Relaxed point defects in TeAl2O6 (P42/mnm)

Each is one defect in a periodic cell, named by the atoms that it adds and removes. Nearby atoms may have rearranged, and its site needn't be the most stable one. Unless it was free, the lattice is the bulk crystal's, which may come from another functional.

One O vacancy (Al24O71Te12), relaxed in r2SCAN:
107
Lattice="-4.4548 8.9097 0 -4.4548 -4.4548 -8.7238 -4.4548 -17.8194 0" pbc="T T T"
O -10.266 -19.202 -8.718
Te -8.906 -17.834 -8.718
O -7.55 -16.461 -8.718
O -10.288 -14.727 -8.716
Te -13.348 -13.351 -8.719
Te -8.922 -13.363 -8.719
O -11.979 -11.979 -8.709
O -7.556 -12.002 -8.723
O -5.807 -5.807 -8.712
O -7.533 -3.093 -8.712
O -7.543 1.374 -8.707
Al -10.993 -10.997 -7.38
O -9.774 -16.962 -7.252
Al -11.128 -15.6 -7.274
O -8.049 -14.23 -7.256
Al -6.68 -11.135 -7.289
O -8.028 -9.779 -7.291
O -9.778 -8.029 -7.291
O -5.339 -8.041 -7.262
Al -11.136 -6.679 -7.285
Al -6.708 -6.705 -7.303
O -8.042 -5.335 -7.263
O -9.783 -3.58 -7.263
Al -6.689 -2.22 -7.277
O -8.038 -0.872 -7.258
O -8.02 -18.734 -7.244
O -9.82 -12.476 -7.246
O -5.284 -3.561 -7.211
O -8.017 3.629 -7.21
O -10.249 -10.252 -5.895
O -7.554 -16.462 -5.84
O -10.256 -14.723 -5.833
Al -8.898 -13.361 -5.777
O -7.544 -12.016 -5.839
O -5.809 -10.266 -5.829
Al -8.939 -8.946 -5.819
Al -4.466 -8.913 -5.805
O -7.589 -7.589 -5.839
O -5.873 -5.872 -5.836
O -10.259 -5.815 -5.833
Al -4.622 -4.614 -5.802
Al -8.92 -4.463 -5.806
O -7.551 -3.111 -5.826
O -5.82 -1.34 -5.829
Al -4.444 0.009 -5.776
O -7.575 1.367 -5.827
Te -6.675 -15.607 -4.362
O -8.023 -14.247 -4.358
O -9.708 -12.538 -4.351
O -5.314 -12.506 -4.365
Te -6.687 -11.142 -4.363
O -8.05 -9.783 -4.369
O -9.774 -8.06 -4.37
O -5.338 -8.06 -4.366
Te -6.741 -6.739 -4.354
O -8.059 -5.333 -4.367
O -3.588 -5.271 -4.406
O -5.283 -3.58 -4.405
Te -2.36 -2.364 -4.448
Te -6.686 -2.217 -4.365
O -8.055 -0.859 -4.364
O -3.629 -0.804 -4.35
O -5.338 0.881 -4.358
Te -6.682 2.237 -4.364
O -10.319 -10.321 -2.985
O -5.796 -14.729 -2.894
Al -8.903 -13.362 -2.929
Al -4.463 -13.371 -2.924
O -7.536 -12.02 -2.888
O -5.807 -10.267 -2.896
Al -8.98 -8.988 -2.939
Al -4.463 -8.912 -2.923
O -7.589 -7.589 -2.882
O -3.128 -7.539 -2.907
O -5.823 -5.821 -2.937
Al -4.448 -4.439 -2.92
O -7.551 -3.114 -2.908
O -5.82 -1.354 -2.896
Al -4.447 0.004 -2.928
O -3.099 1.36 -2.886
O -5.82 3.106 -2.894
O -3.138 -3.136 -2.795
O -5.337 -16.964 -1.461
O -5.325 -12.498 -1.455
O -8.048 -9.798 -1.46
O -3.593 -9.786 -1.462
O -5.34 -8.039 -1.467
Al -6.687 -6.687 -1.47
O -8.033 -5.334 -1.467
O -3.59 -5.345 -1.473
O -5.351 -3.584 -1.472
Al -2.219 -2.219 -1.488
O -3.578 -0.86 -1.461
O -5.336 0.877 -1.468
O -3.573 3.58 -1.46
O -5.31 5.337 -1.462
Al -6.681 -11.144 -1.438
Al -2.234 -6.683 -1.444
Al -6.69 -2.229 -1.441
Al -2.228 2.224 -1.441
O -5.79 -5.79 -0.082
Te -4.426 -4.423 -0.026
O -3.073 -3.073 -0.018
O -5.831 -1.361 -0.005
Te -4.457 0.001 -0.005
O -5.82 3.086 -0.006
Te -4.456 4.456 -0.003
